Crystal record: CaY2Ag6 (P6/mmm)

The starting structure is a guess, made by putting other elements into a known structure and scaling its cell.

Method
r2SCAN: meta-GGA DFT (our DFT code), gave the structure
PBEsol: plane-wave DFT (our DFT code), relaxed for itself
PET-OMat-S: machine-learned potential, relaxed for itself

Computing times, on virtual CPUs of a shared AMD EPYC server
Method | k-points | One run
r2SCAN (our DFT code) | 4×4×9 | 36 s on 1 CPU
r2SCAN (VASP) | 4×4×9 | not given
PBEsol (our DFT code) | 4×4×9 | 21 s on 1 CPU
r2SCAN+SOC (our DFT code) | 4×4×9 | 35 s on 2 CPUs
HSE06 (our DFT code) | 4×4×9 | 33 s on 6 CPUs
PET-OMat-S | n/a | under 1 s on 1 CPU
One run is the wall time to compute the 9-atom cell from scratch, at fixed geometry with those k-points, plus any analysis of its bands, orbitals and charges, which differs between methods.

The density of states is a broadened average over interpolated bands, and can be 20% or more from the value at the Fermi level itself.

Properties
Formation energy (eV/atom): r2SCAN gives −0.256, PBEsol gives −0.264, PET-OMat-S gives −0.282
Volume per atom (Å³): r2SCAN gives 22.24, PBEsol gives 21.35, PET-OMat-S gives 22.79
Bulk modulus (GPa): PBEsol gives 69, PET-OMat-S gives 56
Density of states at E_F (states/eV per atom): r2SCAN gives 0.58, PBEsol gives 0.60
Shear modulus (GPa): PBEsol gives 22, PET-OMat-S gives 17
Debye temperature from elasticity (K): PBEsol gives 207, PET-OMat-S gives 184
Highest phonon at Γ (cm⁻¹): PBEsol gives 178, PET-OMat-S gives 167

It has no band gap in r2SCAN. It has none in HSE06 either.

Stability
At 0 K, PBEsol finds no imaginary vibration at the zone centre, though PET-OMat-S finds a vibration that is very soft or unstable.

Structure
The crystal is hexagonal, P6/mmm (No. 191), with a = 8.197 Å, c = 3.440 Å. Its sites are Ca 1a (0, 0, 0); Y 2c (1/3, 2/3, 0); Ag 6k (0, 0.3342, 1/2).